Relaxed structures: Fm-3m Pt(111) on P2/c ZnWO4(010)

10 cells of Pt(111) on 3 of ZnWO4(010), with [1-21] along [001]; the film is strained by +2.0% and +0.4% in the plane and −1.4% along its normal. The learned potential PET-MAD placed the film on the substrate, for up to three pairs of terminations. DFT then relaxed up to 6 Å on each side of the interface, with the rest of the substrate held and the rest of the film rigid, and the same atoms of each slab alone.

The strained slab of Fm-3m Pt(111) alone (Pt60), relaxed in r2SCAN+rVV10:
60
Lattice="0.0412 4.9081 0 -13.983 0 0 0 0 25.6" pbc="T T F"
Pt -12.8 0.01 7.258
Pt -10.004 0.01 7.259
Pt -7.208 0.011 7.258
Pt -4.411 0.01 7.258
Pt -1.614 0.01 7.259
Pt -11.382 2.465 7.258
Pt -8.584 2.466 7.259
Pt -5.788 2.464 7.258
Pt -2.992 2.465 7.258
Pt -0.196 2.464 7.259
Pt -12.784 1.634 9.502
Pt -9.987 1.634 9.502
Pt -7.19 1.634 9.502
Pt -4.394 1.633 9.502
Pt -1.597 1.634 9.502
Pt -11.365 4.088 9.502
Pt -8.568 4.089 9.502
Pt -5.771 4.087 9.502
Pt -2.975 4.087 9.502
Pt -0.178 4.088 9.502
Pt -11.389 0.813 11.707
Pt -8.593 0.813 11.707
Pt -5.796 0.812 11.707
Pt -2.999 0.813 11.707
Pt -0.203 0.813 11.707
Pt -12.767 3.267 11.707
Pt -9.97 3.267 11.707
Pt -7.174 3.267 11.707
Pt -4.377 3.267 11.707
Pt -1.58 3.267 11.707
Pt -11.371 2.442 13.907
Pt -8.574 2.442 13.907
Pt -5.778 2.442 13.907
Pt -2.981 2.442 13.907
Pt -0.184 2.442 13.907
Pt -12.749 4.896 13.907
Pt -9.952 4.896 13.907
Pt -7.155 4.896 13.907
Pt -4.359 4.896 13.907
Pt -1.562 4.896 13.907
Pt -12.771 1.62 16.123
Pt -9.974 1.62 16.123
Pt -7.178 1.62 16.123
Pt -4.381 1.62 16.123
Pt -1.585 1.62 16.123
Pt -11.352 4.074 16.123
Pt -8.556 4.074 16.123
Pt -5.759 4.074 16.123
Pt -2.962 4.074 16.123
Pt -0.166 4.074 16.123
Pt -11.374 0.802 18.378
Pt -8.578 0.802 18.378
Pt -5.781 0.802 18.378
Pt -2.985 0.802 18.378
Pt -0.188 0.802 18.378
Pt -12.752 3.256 18.378
Pt -9.955 3.256 18.378
Pt -7.159 3.256 18.378
Pt -4.362 3.256 18.378
Pt -1.566 3.256 18.378
